Relaxed point defects in K2TeO3 (P-3)

Each is one defect in a periodic cell, named by the atoms that it adds and removes. Nearby atoms may have rearranged, and its site needn't be the most stable one. Unless it was free, the lattice is the bulk crystal's, which may come from another functional.

O in place of one K atom (K23O37Te12, charge -2, atomic moments summing to 0.8 μB), loosely relaxed in r2SCAN:
72
Lattice="9.4391 5.4497 0 0 10.8993 0 0 0 14.0906" pbc="T T T"
K 3.123 5.356 0.068
K 9.415 5.461 0.073
K 6.235 10.892 0.16
K 6.306 3.656 0.867
K 3.103 8.99 0.933
O 1.2 6.249 1.663
O 7.833 12.456 1.697
O 1.607 1.329 1.752
O 3.746 3.272 1.752
O 7.305 6.031 1.76
O 4.562 6.802 1.85
O 6.529 8.821 1.853
O 0.478 8.965 1.86
O 4.283 11.37 1.922
Te 0.004 7.319 2.578
Te 6.179 7.204 2.675
Te 3.158 12.653 2.659
K 3.044 5.367 3.543
K 9.4 5.528 3.559
K 6.36 10.891 3.599
Te 3.157 9.081 4.515
Te 9.424 9.104 4.549
Te 6.284 14.525 4.516
O 5.187 4.883 5.334
O 2.659 7.489 5.339
O 8.844 7.541 5.372
O 4.759 9.409 5.406
O 2.045 10.283 5.405
O 8.353 10.338 5.443
O 5.757 12.992 5.436
O 7.884 14.903 5.382
O 1.594 3.911 5.454
K 0.014 7.33 6.175
K 6.276 7.27 6.274
K 3.13 12.675 6.281
K 3.236 5.393 7.056
K 9.412 5.552 7.065
K 6.247 10.875 7.114
K 2.978 8.926 7.935
K 6.437 14.476 7.948
K 9.433 9.349 8.088
O 1.314 6.411 8.416
O 0.313 8.964 8.64
O 7.914 12.286 8.613
O 1.542 1.584 8.702
O 6.786 8.797 8.73
O 3.776 3.337 8.821
O 7.339 6.01 8.765
O 4.652 6.923 8.825
O 4.182 11.405 8.82
Te 0.063 7.278 9.501
Te 6.284 7.26 9.651
Te 3.128 12.697 9.652
K 2.985 5.452 10.618
K 0.005 10.799 10.578
O 9.401 10.808 10.609
K 6.461 10.862 10.66
Te 3.139 9.033 11.622
Te 6.293 14.515 11.607
Te 9.364 9.083 11.731
O 9.081 7.284 12.3
O 5.265 4.924 12.442
O 4.775 9.386 12.429
O 5.639 12.979 12.439
O 1.587 3.968 12.489
O 2.634 7.494 12.535
O 2.072 10.29 12.48
O 7.905 14.711 12.515
O 8.088 9.848 12.828
K 9.419 12.314 13.175
K 2.956 1.824 13.343
K 6.531 7.474 13.378

O in place of one Te atom (K24O37Te11, charge -2), loosely relaxed in r2SCAN:
72
Lattice="9.4391 5.4497 0 0 10.8993 0 0 0 14.0906" pbc="T T T"
K 2.961 5.314 0.009
K 6.445 10.804 0.055
K 6.167 3.747 0.863
K 3.419 8.924 0.871
O 4.67 6.613 1.378
O 7.365 5.983 1.567
O 0.622 8.782 1.581
O 4.331 11.438 1.643
O 1.602 1.374 1.72
O 6.493 8.723 1.669
O 3.664 3.313 1.775
O 0.985 5.961 1.759
O 7.793 12.484 1.778
K 9.246 8.891 2.445
Te 6.198 7.083 2.59
Te 0.016 7.321 2.571
Te 3.219 12.597 2.575
K 9.316 5.463 3.428
K 3.139 5.464 3.498
K 6.509 10.635 3.595
O 7.665 7.41 3.933
Te 3.203 9.193 4.549
Te 6.301 14.527 4.541
O 0.179 3.822 5.17
O 5.87 12.856 5.24
O 8.748 10.432 5.348
O 2.737 7.622 5.427
O 1.998 10.375 5.353
O 1.568 4.163 5.502
O 4.72 9.627 5.524
O 7.886 14.835 5.473
O 5.113 4.643 5.553
K 6.169 7.268 6.038
K 3.223 1.959 6.141
K 0.146 7.33 6.18
K 9.418 5.485 7.001
K 6.456 10.94 7.009
K 3.154 5.529 7.078
K 0.086 3.79 7.76
K 3.204 9.187 7.899
K 6.292 14.531 7.901
O 1.584 1.487 8.613
O 3.666 3.43 8.737
O 7.385 6.047 8.659
O 0.544 8.904 8.711
O 6.87 8.854 8.653
O 4.324 11.565 8.713
O 1.146 6.123 8.783
O 4.691 7.01 8.751
O 7.867 12.436 8.764
Te 6.345 7.31 9.547
Te 3.152 1.843 9.558
Te 0.038 7.356 9.62
K 9.431 5.491 10.542
K 3.182 5.483 10.587
K 6.324 10.898 10.568
Te 0.014 3.625 11.444
Te 3.144 9.098 11.503
Te 6.292 14.472 11.518
O 1.693 3.838 12.214
O 8.846 7.523 12.262
O 2.049 10.371 12.3
O 8.448 10.41 12.263
O 7.927 14.842 12.328
O 5.182 4.804 12.351
O 2.574 7.55 12.364
O 4.757 9.426 12.368
O 5.801 12.918 12.417
K 3.152 12.677 13.293
K 9.431 12.728 13.309
K 6.277 7.203 13.353
K 9.433 5.518 14.087

O in place of one Te atom (K24O37Te11, charge -4), loosely relaxed in r2SCAN:
72
Lattice="9.4391 5.4497 0 0 10.8993 0 0 0 14.0906" pbc="T T T"
K 0.088 0.262 0.124
K 6.51 10.811 0.118
K 6.273 3.668 0.895
K 3.392 9.108 0.874
O 4.725 6.826 1.362
O 4.358 11.524 1.365
O 3.779 3.322 1.593
O 7.367 5.976 1.64
O 1.075 6.072 1.642
O 0.592 8.86 1.565
O 6.716 8.77 1.756
O 7.855 12.493 1.832
O 1.689 1.445 1.897
Te 6.268 7.162 2.644
Te 0.101 7.359 2.559
Te 3.384 12.703 2.66
K 0.165 3.553 3.199
K 3.287 5.45 3.235
K 9.405 5.497 3.441
K 6.43 10.752 3.639
O 7.674 7.367 4.045
O 2.697 3.043 4.139
Te 3.132 9.071 4.546
Te 6.203 3.624 4.61
O 7.941 14.828 5.215
O 2.886 7.44 5.407
O 0.368 4.927 5.465
O 4.578 9.684 5.548
O 1.809 10.025 5.452
O 5.878 12.995 5.617
O 5.309 4.855 5.677
O 8.316 10.551 5.652
K 6.038 7.359 6.082
K 3.319 12.316 6.06
K 0.047 7.366 6.171
K 2.764 4.894 6.363
K 9.264 5.431 6.951
K 6.31 10.946 7.159
K 9.284 9.215 7.693
K 6.201 3.685 7.946
K 3.064 8.93 7.897
O 1.431 1.466 8.54
O 3.578 3.327 8.626
O 7.379 6.081 8.743
O 1.007 6.092 8.768
O 4.672 6.981 8.848
O 0.445 8.891 8.758
O 6.795 8.871 8.837
O 4.117 11.411 8.797
O 7.727 12.482 8.917
Te 2.984 1.804 9.515
Te 6.304 7.286 9.679
Te 9.399 12.783 9.674
K 3.126 5.439 10.427
K 9.42 5.486 10.58
K 6.215 10.923 10.634
Te 0.015 3.662 11.389
Te 3.116 9.073 11.48
Te 6.33 14.546 11.507
O 1.688 3.9 12.156
O 8.849 7.567 12.229
O 8.435 10.463 12.167
O 5.192 4.907 12.254
O 2.519 7.503 12.278
O 4.752 9.333 12.328
O 2.05 10.342 12.329
O 5.802 12.996 12.387
O 7.923 14.913 12.403
K 0.006 7.294 13.318
K 3.176 1.841 13.413
K 6.354 7.25 13.411
K 3.081 5.35 14.044

O in place of one Te atom (K24O37Te11, charge -1, atomic moments summing to 0.8 μB), loosely relaxed in r2SCAN:
72
Lattice="9.4391 5.4497 0 0 10.8993 0 0 0 14.0906" pbc="T T T"
K 3.028 5.336 0.035
K 6.258 14.506 0.84
K 3.275 9.018 0.856
O 7.336 5.975 1.471
O 4.59 6.762 1.645
O 6.631 8.747 1.612
O 0.568 8.823 1.605
O 4.327 11.446 1.635
O 1.601 1.419 1.771
O 3.707 3.333 1.766
O 1.053 6.014 1.767
O 7.818 12.429 1.779
Te 6.291 7.136 2.489
K 9.34 9.006 2.501
Te 0.023 7.329 2.58
Te 3.248 12.626 2.582
K 9.353 5.438 3.428
K 3.087 5.426 3.583
K 6.458 10.71 3.569
O 7.561 7.353 3.957
Te 6.304 3.64 4.525
Te 3.155 9.178 4.524
O 0.119 3.726 5.17
O 1.975 10.37 5.341
O 8.716 10.363 5.285
O 5.872 12.885 5.256
O 2.715 7.604 5.414
O 7.888 14.868 5.448
O 1.521 4.054 5.455
O 5.112 4.695 5.495
O 4.707 9.601 5.452
K 6.086 7.261 6.128
K 3.217 1.907 6.153
K 0.094 7.29 6.179
K 9.42 5.454 7.035
K 6.425 10.925 7.004
K 3.111 5.485 7.079
K 0.067 3.764 7.773
K 6.282 3.63 7.903
K 3.187 9.158 7.905
O 1.575 1.482 8.612
O 6.849 8.844 8.647
O 3.664 3.417 8.731
O 7.387 6.045 8.661
O 4.69 6.979 8.728
O 0.551 8.886 8.709
O 4.308 11.546 8.692
O 7.863 12.436 8.733
O 1.131 6.101 8.771
Te 3.148 1.829 9.549
Te 6.333 7.299 9.545
Te 0.029 7.339 9.609
K 0.017 0.032 10.541
K 6.325 10.916 10.542
K 3.182 5.468 10.592
Te 0.045 3.641 11.45
Te 3.168 9.076 11.538
Te 6.302 14.511 11.543
O 8.86 7.529 12.245
O 8.436 10.41 12.24
O 1.695 3.873 12.277
O 5.203 4.835 12.41
O 2.643 7.533 12.437
O 4.792 9.424 12.374
O 2.08 10.339 12.362
O 5.809 12.946 12.422
O 7.939 14.855 12.357
K 6.326 7.253 13.235
K 0.02 7.261 13.295
K 3.17 12.701 13.279
K 0.034 0.101 14.05
K 6.449 10.833 14.088

O in place of one Te atom (K24O37Te11, charge -3, atomic moments summing to 0.8 μB), loosely relaxed in r2SCAN:
72
Lattice="9.4391 5.4497 0 0 10.8993 0 0 0 14.0906" pbc="T T T"
K 3.007 5.366 0.028
K 9.377 5.604 0.05
K 6.505 10.781 0.099
K 6.201 3.677 0.897
K 3.307 9.077 0.907
O 4.642 6.813 1.465
O 3.678 3.322 1.618
O 0.58 8.832 1.591
O 4.4 11.5 1.57
O 1.648 1.312 1.656
O 0.99 6.021 1.703
O 7.293 5.954 1.691
O 6.681 8.755 1.796
O 7.8 12.516 1.808
Te 0.034 7.346 2.583
Te 3.203 12.683 2.56
Te 6.206 7.153 2.69
K 9.397 9.047 3.134
K 9.385 5.523 3.447
K 3.077 5.347 3.486
K 6.419 10.803 3.567
O 2.367 2.717 4.055
O 7.63 7.338 4.114
Te 6.254 3.65 4.577
Te 3.192 9.116 4.552
O 0.715 5.059 5.367
O 1.832 10.043 5.437
O 8.671 10.625 5.352
O 5.888 12.919 5.393
O 7.872 14.887 5.431
O 3.016 7.516 5.475
O 4.624 9.814 5.517
O 5.119 4.706 5.602
K 5.92 7.263 6.068
K 0.198 7.496 6.148
K 3.364 12.396 6.126
K 2.933 5.319 6.925
K 9.317 5.523 6.964
K 6.515 10.953 6.999
K 9.38 9.23 7.52
K 6.26 3.629 7.911
K 3.153 9.087 7.913
O 1.536 1.519 8.516
O 6.793 8.813 8.614
O 7.361 6.017 8.744
O 4.647 6.925 8.727
O 0.507 8.882 8.739
O 3.661 3.397 8.752
O 1.071 6.082 8.763
O 4.245 11.5 8.756
O 7.8 12.446 8.865
Te 3.07 1.821 9.537
Te 6.274 7.291 9.556
Te 0.013 7.327 9.651
K 3.162 5.463 10.559
K 9.42 5.475 10.559
K 6.263 10.894 10.584
Te 9.436 9.086 11.398
Te 3.138 9.098 11.533
Te 6.292 14.507 11.529
O 1.67 3.857 12.173
O 8.795 7.541 12.209
O 8.427 10.439 12.182
O 2.567 7.523 12.338
O 2.027 10.344 12.349
O 5.195 4.851 12.366
O 4.748 9.412 12.41
O 5.786 12.941 12.399
O 7.924 14.851 12.357
K -0.001 7.27 13.323
K 3.15 12.699 13.343
K 6.279 7.239 13.453

K in place of one Te atom (K25O36Te11, charge -3), loosely relaxed in r2SCAN:
72
Lattice="9.4391 5.4497 0 0 10.8993 0 0 0 14.0906" pbc="T T T"
K 9.434 9.081 0.19
K 3.165 5.446 0.259
K 6.29 10.922 0.256
K 9.428 16.332 0.26
K 6.293 3.635 1.143
K 3.152 9.083 1.057
O 4.766 6.971 1.612
O 0.518 8.733 1.61
O 4.163 11.54 1.607
O 1.505 1.691 1.679
O 0.926 5.904 1.677
O 7.007 8.751 1.678
O 3.728 3.381 1.937
O 7.358 5.983 1.936
O 7.8 12.439 1.935
Te 3.064 1.824 2.775
Te 0.04 7.19 2.779
Te 6.343 7.336 2.777
K 0.004 3.631 2.977
K 3.109 5.388 3.627
K 9.411 5.51 3.626
K 6.364 10.897 3.622
O 2.112 2.93 4.339
O 7.78 7.601 4.334
O 8.987 11.257 4.335
Te 3.15 9.073 4.717
Te 6.298 14.534 4.739
O 5.094 4.724 5.647
O 2.997 7.462 5.648
O 4.621 9.751 5.648
O 1.827 10.014 5.641
O 5.953 12.947 5.647
O 7.843 15.03 5.649
K 0.005 3.628 5.879
K 5.921 7.229 6.188
K 0.161 7.606 6.184
K 3.366 12.4 6.183
K 3.081 5.308 7.205
K 9.361 5.568 7.202
K 6.444 10.909 7.202
K 6.293 3.634 8.056
K 3.15 9.078 8.064
O 1.615 1.445 8.757
O 1.087 6.118 8.774
O 4.625 6.857 8.819
O 6.726 8.787 8.782
O 0.487 8.907 8.823
O 4.329 11.471 8.819
O 3.732 3.362 8.927
O 7.345 5.996 8.911
O 7.806 12.447 8.923
Te 0.022 7.325 9.705
Te 6.224 7.251 9.702
Te 3.187 12.66 9.698
K 3.143 5.445 10.698
K 9.437 5.454 10.692
K 6.292 10.899 10.696
Te 9.435 9.086 11.078
Te 6.294 3.637 11.683
Te 3.145 9.083 11.687
O 1.628 3.611 11.995
O 8.6 7.68 11.99
O 8.636 10.507 11.998
O 5.129 4.807 12.535
O 2.649 7.496 12.519
O 4.765 9.449 12.521
O 2.016 10.306 12.514
O 5.86 12.941 12.533
O 7.891 14.958 12.535
K 6.227 7.201 13.483
K 3.235 12.693 13.481
K 9.414 12.808 13.483

K in place of one Te atom (K25O36Te11, charge -2, atomic moments summing to 0.8 μB), loosely relaxed in r2SCAN:
72
Lattice="9.4391 5.4497 0 0 10.8993 0 0 0 14.0906" pbc="T T T"
K 9.438 9.082 0.135
K 3.174 5.461 0.244
K -0.001 10.866 0.242
K 6.274 10.922 0.235
K 3.147 9.085 1.049
K 6.293 14.53 1.114
O 1.503 1.682 1.658
O 0.938 5.905 1.655
O 4.761 6.977 1.676
O 0.519 8.734 1.662
O 7.003 8.759 1.655
O 4.164 11.535 1.657
O 3.711 3.401 1.915
O 7.386 5.984 1.912
O 7.789 12.413 1.912
Te 3.05 1.85 2.743
Te 0.022 7.159 2.744
Te 6.38 7.335 2.74
K 0.004 3.632 2.946
K 9.409 5.508 3.646
K 6.365 10.9 3.641
K 3.106 5.38 3.652
O 2.077 2.886 4.327
O 7.751 7.649 4.325
O 9.033 11.25 4.324
Te 3.15 9.074 4.718
Te 6.299 14.53 4.738
O 5.08 4.72 5.625
O 2.996 7.453 5.63
O 4.63 9.753 5.63
O 1.821 10.019 5.624
O 5.963 12.933 5.63
O 7.848 15.042 5.629
K 0.007 3.635 5.922
K 5.911 7.227 6.238
K 0.164 7.61 6.228
K 3.369 12.396 6.226
K 3.114 5.338 7.257
K 9.368 5.527 7.255
K 6.404 10.922 7.256
K 6.293 3.634 8.062
K 3.15 9.08 8.078
O 1.601 1.472 8.744
O 1.074 6.098 8.759
O 4.634 6.881 8.838
O 6.756 8.786 8.773
O 0.502 8.891 8.838
O 4.305 11.47 8.834
O 3.735 3.365 8.929
O 7.344 5.991 8.917
O 7.804 12.451 8.925
Te 0.024 7.306 9.707
Te 6.244 7.263 9.709
Te 3.166 12.673 9.702
K 3.152 5.447 10.705
K 9.436 5.447 10.7
K 6.286 10.907 10.702
Te 9.435 9.084 11.048
Te 6.293 3.638 11.698
Te 3.145 9.083 11.695
O 1.627 3.601 11.966
O 8.592 7.686 11.962
O 8.646 10.51 11.97
O 2.662 7.499 12.542
O 4.758 9.457 12.544
O 2.014 10.296 12.537
O 5.134 4.811 12.557
O 5.855 12.945 12.554
O 7.891 14.953 12.556
K 6.216 7.214 13.442
K 3.23 12.679 13.441
K 9.431 12.809 13.441

Te in place of one O atom (K24O35Te13, charge +2), loosely relaxed in r2SCAN:
72
Lattice="9.4391 5.4497 0 0 10.8993 0 0 0 14.0906" pbc="T T T"
K 3.134 5.508 0.008
K 0.259 3.537 0.582
K 3.266 9.214 0.815
K 6.147 14.328 0.836
O 7.366 5.914 1.535
O 0.774 8.471 1.493
O 4.33 11.679 1.539
O 7.176 8.862 1.551
O 7.924 12.283 1.633
O 1.539 1.369 1.655
O 3.454 3.491 1.706
O 4.882 7.281 2.308
Te 3.132 1.836 2.498
O 1.013 5.765 2.505
Te 6.701 7.349 2.456
Te 9.336 12.809 2.693
K 0.143 10.603 3.298
K 6.175 10.916 3.45
K 3.461 5.531 3.675
Te 0.296 4.241 3.815
Te 6.25 3.637 4.576
Te 3.033 9.13 4.552
O 8.616 10.914 4.614
Te 7.899 7.502 4.859
O 1.581 4.073 5.125
O 5.754 12.899 5.287
O 7.922 14.773 5.332
O 4.601 9.671 5.377
O 1.824 10.26 5.403
O 2.724 7.546 5.494
O 5.176 4.756 5.61
K 3.179 12.603 6.138
K 0.063 7.397 6.286
K 5.24 7.265 6.552
K 6.33 10.906 6.988
K 2.953 5.338 7.12
K 9.272 16.173 7.16
K 0.014 3.616 7.864
K 3.022 9.225 8.013
K 6.171 14.449 7.973
O 1.504 1.403 8.552
O 6.823 8.779 8.583
O 3.533 3.389 8.724
O 1.004 5.95 8.748
O 4.258 11.544 8.679
O 7.783 12.366 8.706
O 7.241 5.959 8.765
O 0.509 8.763 8.801
O 4.583 7.063 9.063
Te 3.054 1.785 9.521
Te 6.338 7.323 9.643
Te 9.374 12.646 9.622
K 6.252 10.883 10.519
K 3.135 5.44 10.61
K 0.007 10.852 10.557
Te 0.072 3.605 11.461
Te 6.259 3.659 11.581
Te 3.178 9.018 11.567
O 8.376 10.266 12.296
O 1.648 4.002 12.375
O 9.042 7.491 12.361
O 4.806 9.296 12.437
O 2.136 10.317 12.398
O 5.807 12.955 12.412
O 7.885 14.897 12.416
O 5.174 4.837 12.534
O 2.593 7.508 12.482
K 6.451 7.203 13.093
K 3.175 12.714 13.141
K 9.371 12.726 13.164
K 0.09 10.794 13.982
K 6.365 10.871 13.972

Te in place of one O atom (K24O35Te13, charge -2), loosely relaxed in r2SCAN:
72
Lattice="9.4391 5.4497 0 0 10.8993 0 0 0 14.0906" pbc="T T T"
K 6.409 10.902 0.116
K 3.236 8.965 0.789
K 6.596 14.439 0.949
K 9.407 9.025 0.977
O 0.446 8.764 1.189
O 1.725 1.522 1.361
O 4.758 6.841 1.418
O 7.47 6.058 1.483
O 1.338 6.154 1.54
O 6.771 8.781 1.635
O 3.926 3.311 1.693
O 4.319 11.383 1.699
O 8.021 12.259 1.998
Te 6.311 7.164 2.458
Te 0.296 7.381 2.51
Te 3.215 12.672 2.468
K 0.279 10.715 2.955
K 3.392 5.464 3.488
K 6.332 10.763 3.578
Te 0.177 4.769 4.226
Te 3.151 9.121 4.567
Te 6.285 14.52 4.693
O 5.264 12.96 4.818
Te 8.5 7.223 4.947
O 1.682 4.262 5.287
O 2.974 7.484 5.429
O 1.804 10.057 5.432
O 4.615 9.759 5.513
O 5.135 4.76 5.616
O 8.382 10.722 5.573
K 2.689 1.842 5.979
O 7.536 14.14 6.01
K 0.329 7.409 6.286
K 5.639 7.325 6.361
K 6.298 11.346 6.966
K 3.045 5.432 7.144
K 9.208 16 7.21
K 9.233 9.106 7.671
K 3.214 9.278 7.942
K 6.053 3.747 8.117
O 1.509 1.342 8.59
O 3.475 3.41 8.786
O 0.957 5.919 8.795
O 6.675 8.87 8.794
O 4.568 6.951 8.899
O 0.73 8.746 8.907
O 4.284 11.582 8.866
O 7.269 6.032 8.958
O 7.787 12.583 9.021
Te 3.001 1.811 9.594
Te 6.195 7.336 9.731
Te 0.053 7.232 9.752
K 9.433 16.333 10.521
K 3.113 5.418 10.629
K 6.304 10.932 10.621
Te 0.007 3.633 11.508
Te 3.251 9.1 11.487
Te 6.325 14.46 11.539
O 2.101 10.354 12.233
O 5.28 4.869 12.346
O 2.703 7.54 12.344
O 8.873 7.491 12.269
O 7.99 14.798 12.286
O 1.608 3.899 12.421
O 8.358 10.287 12.415
O 4.791 9.486 12.46
O 5.85 12.965 12.541
K 0.131 7.164 13.229
K 6.305 7.267 13.249
K 3.244 12.663 13.207
K 0.05 10.926 13.874
K 3.25 5.31 14.061

Te in place of one O atom (K24O35Te13, charge -4, atomic moments summing to 1 μB), loosely relaxed in r2SCAN:
72
Lattice="9.4391 5.4497 0 0 10.8993 0 0 0 14.0906" pbc="T T T"
K 6.394 10.832 0.089
K 3.162 8.972 0.797
K 9.436 9.17 0.943
K 6.623 14.359 0.96
O 0.4 8.8 1.155
O 1.716 1.544 1.345
O 4.773 6.881 1.359
O 7.458 6.009 1.481
O 1.37 6.21 1.538
O 6.816 8.757 1.648
O 4.347 11.469 1.589
O 3.909 3.353 1.67
O 8.077 12.118 1.83
Te 6.311 7.142 2.441
Te 3.222 12.689 2.439
Te 0.27 7.417 2.501
K 0.296 10.716 2.966
K 3.366 5.548 3.49
K 6.316 10.772 3.563
Te 0.204 4.797 4.236
Te 3.069 9.167 4.494
Te 6.305 3.666 4.729
O 5.314 12.986 4.804
Te 8.378 7.246 4.946
O 1.674 4.204 5.298
O 1.637 9.96 5.414
O 3.046 7.544 5.478
O 4.54 9.814 5.513
O 5.125 4.785 5.639
O 8.398 10.715 5.602
K 2.733 1.775 5.969
O 7.501 14.186 6.093
K 0.344 7.475 6.24
K 5.582 7.406 6.389
K 6.294 11.257 6.981
K 3.038 5.486 7.09
K 9.138 16.021 7.218
K 9.374 9.1 7.664
K 3.076 9.431 7.892
K 5.931 3.595 8.149
O 1.649 1.038 8.471
O 3.259 3.407 8.61
O 0.975 5.967 8.707
O 6.777 8.801 8.791
O 4.54 7.022 8.945
O 0.622 8.745 8.921
O 4.349 11.665 8.886
O 7.179 5.924 8.98
O 7.744 12.501 9.042
Te 2.946 1.843 9.591
Te 0.023 7.182 9.74
Te 6.203 7.311 9.747
K 0.007 10.898 10.498
K 3.076 5.365 10.575
K 6.289 10.893 10.649
Te 0.051 3.635 11.459
Te 3.197 9.083 11.456
Te 6.307 14.419 11.543
O 8.875 7.471 12.187
O 5.261 4.873 12.287
O 2.638 7.509 12.278
O 2.089 10.334 12.269
O 7.975 14.82 12.276
O 4.761 9.401 12.418
O 1.598 3.972 12.47
O 8.323 10.162 12.499
O 5.91 12.972 12.649
K 6.357 7.273 13.238
K 3.229 12.698 13.162
K 0.057 7.112 13.251
K 0.034 0.062 13.855
K 3.258 5.343 14.047

Te in place of one O atom (K24O35Te13, charge +1, atomic moments summing to 0.7 μB), loosely relaxed in r2SCAN:
72
Lattice="9.4391 5.4497 0 0 10.8993 0 0 0 14.0906" pbc="T T T"
K 3.083 5.516 0.053
K 0.1 3.491 0.64
K 3.227 9.199 0.791
K 6.19 14.412 0.843
O 0.7 8.609 1.411
O 1.568 1.362 1.603
O 7.426 5.945 1.638
O 4.339 11.63 1.596
O 7.905 12.33 1.609
O 3.519 3.456 1.712
O 4.779 7.05 1.681
O 7.036 8.807 1.681
O 1.085 5.888 2.289
Te 3.132 1.817 2.504
Te 6.443 7.258 2.499
Te 9.386 12.833 2.599
K 0.107 10.629 3.297
K 6.252 10.925 3.437
K 3.453 5.572 3.57
Te 0.345 4.207 3.83
Te 3.087 9.128 4.549
O 8.713 11.017 4.485
Te 6.281 14.512 4.57
O 1.668 4.156 5.129
Te 8.264 7.616 5.135
O 4.675 9.666 5.341
O 5.736 12.914 5.341
O 1.879 10.234 5.429
O 7.904 14.784 5.422
O 5.187 4.79 5.514
O 2.827 7.543 5.497
K 3.129 12.657 6.142
K 0.126 7.39 6.261
K 5.444 7.262 6.452
K 6.354 10.891 7.002
K 3.012 5.381 7.123
K 9.309 16.145 7.219
K 6.175 14.455 7.942
K 0.009 3.593 8.009
K 3.068 9.197 7.994
O 1.516 1.374 8.651
O 3.519 3.384 8.722
O 6.795 8.782 8.73
O 4.282 11.546 8.669
O 7.802 12.372 8.705
O 1.022 5.945 8.776
O 7.246 5.951 8.826
O 0.551 8.749 8.837
O 4.568 6.999 8.935
Te 9.383 12.638 9.644
Te 3.098 12.677 9.551
Te 6.257 7.272 9.684
K 6.251 10.88 10.548
K 3.108 5.426 10.628
K 9.412 16.308 10.588
Te 0.02 3.599 11.494
Te 3.147 9.05 11.539
Te 6.224 3.624 11.557
O 8.342 10.29 12.306
O 1.597 3.954 12.417
O 2.575 7.511 12.413
O 8.919 7.499 12.374
O 4.765 9.342 12.417
O 2.086 10.325 12.379
O 5.777 12.936 12.42
O 7.866 14.863 12.361
O 5.145 4.82 12.492
K 6.304 7.202 13.212
K 3.165 12.707 13.198
K 9.366 12.721 13.196
K 0.018 10.813 13.996
K 6.349 10.848 14.036

Te in place of one O atom (K24O35Te13, charge -1, atomic moments summing to 0.6 μB), loosely relaxed in r2SCAN:
72
Lattice="9.4391 5.4497 0 0 10.8993 0 0 0 14.0906" pbc="T T T"
K 6.37 10.862 0.045
K 3.217 9.04 0.767
K 0.019 3.593 0.874
K 6.44 14.434 0.895
O 0.541 8.724 1.296
O 1.668 1.46 1.43
O 7.428 6.008 1.54
O 1.271 6.05 1.527
O 4.736 6.915 1.452
O 3.812 3.332 1.706
O 6.851 8.784 1.67
O 4.318 11.428 1.694
O 7.963 12.244 1.794
Te 6.301 7.185 2.459
Te 0.206 7.267 2.454
Te 3.177 12.666 2.489
K 0.201 10.643 3.036
K 3.354 5.474 3.475
K 6.313 10.84 3.53
Te 0.133 4.514 4.301
Te 3.144 9.121 4.551
Te 6.29 3.645 4.652
O 5.341 12.966 4.913
Te 8.567 7.328 5.051
O 1.701 4.288 5.31
O 2.979 7.484 5.422
O 1.789 10.063 5.405
O 4.621 9.767 5.47
O 5.17 4.818 5.565
O 8.402 10.718 5.562
O 7.641 14.321 5.901
K 2.822 1.825 6.059
K 0.325 7.416 6.305
K 5.658 7.353 6.346
K 6.305 11.236 7.003
K 3.091 5.441 7.161
K 9.277 16.048 7.26
K 9.302 9.145 7.824
K 3.205 9.24 7.947
K 6.123 3.713 8.072
O 1.504 1.398 8.631
O 6.71 8.869 8.746
O 3.521 3.411 8.773
O 1.003 5.95 8.815
O 4.272 11.571 8.792
O 7.3 6.033 8.919
O 4.597 6.967 8.875
O 0.704 8.764 8.92
O 7.803 12.543 8.954
Te 3.044 1.817 9.589
Te 0.038 7.236 9.749
Te 6.231 7.341 9.696
K 3.135 5.424 10.62
K 9.435 5.449 10.571
K 6.288 10.929 10.597
Te 0.013 3.616 11.51
Te 3.211 9.09 11.488
Te 6.312 14.469 11.541
O 2.671 7.525 12.337
O 8.9 7.503 12.349
O 2.087 10.332 12.296
O 7.969 14.788 12.319
O 1.615 3.918 12.407
O 5.275 4.866 12.377
O 4.783 9.44 12.424
O 8.357 10.297 12.37
O 5.806 12.959 12.505
K 0.082 7.193 13.214
K 6.303 7.261 13.239
K 3.192 12.672 13.217
K 0.023 10.89 13.926
K 3.235 5.367 14.042

Te in place of one K atom (K23O36Te13, charge +3), loosely relaxed in r2SCAN:
72
Lattice="9.4391 5.4497 0 0 10.8993 0 0 0 14.0906" pbc="T T T"
K 6.269 10.888 0
K 0.12 3.7 0.77
K 6.168 3.679 0.767
K 3.107 8.928 0.773
O 3.455 3.294 1.605
O 1.153 6.333 1.598
O 4.869 6.759 1.619
O 7.801 12.515 1.742
O 6.985 8.72 1.767
O 4.072 11.367 1.759
O 1.366 1.43 2.191
O 0.436 9.039 2.219
O 7.522 5.9 2.263
Te 6.273 7.289 2.695
Te 3.172 12.706 2.667
Te 9.391 12.69 2.668
K 3.135 5.441 3.435
Te 9.42 5.445 3.48
K 6.277 10.884 3.555
Te 6.437 3.716 4.303
Te 9.432 8.911 4.312
Te 2.99 9.151 4.315
O 9.038 7.051 4.776
O 1.566 10.419 4.763
O 8.249 15.223 4.76
O 5.431 4.949 5.231
O 1.558 3.72 5.252
O 2.438 7.674 5.268
O 8.161 9.669 5.413
O 4.283 9.885 5.403
O 6.43 13.151 5.422
K 6.348 7.412 6.245
K 3.246 12.593 6.227
K 9.278 12.671 6.236
K 3.148 5.445 6.98
K 6.29 10.892 7.111
K 9.438 16.342 7.129
K 0.029 3.64 7.959
K 6.264 3.646 7.963
K 3.138 9.036 7.964
O 3.626 3.364 8.597
O 1.097 6.061 8.588
O 4.703 6.904 8.607
O 1.532 1.448 8.661
O 7.409 6.055 8.656
O 0.482 8.83 8.65
O 6.798 8.824 8.683
O 4.236 11.487 8.663
O 7.825 12.369 8.682
Te 3.139 1.821 9.521
Te 0.012 7.254 9.521
Te 6.283 7.25 9.531
K 3.142 5.437 10.511
K 6.276 10.891 10.586
K 9.432 16.334 10.58
Te 9.408 9.04 11.573
Te 3.114 9.099 11.578
Te 6.311 14.513 11.569
O 1.594 3.967 12.398
O 5.229 4.872 12.41
O 2.624 7.503 12.397
O 8.946 7.491 12.497
O 4.716 9.434 12.464
O 2.002 10.273 12.502
O 8.311 10.258 12.454
O 5.768 12.973 12.462
O 7.914 14.84 12.457
K 9.418 12.651 13.145
K 6.268 7.312 13.168
K 3.147 12.693 13.17
K 3.158 5.434 13.97
K 9.404 16.323 14.054
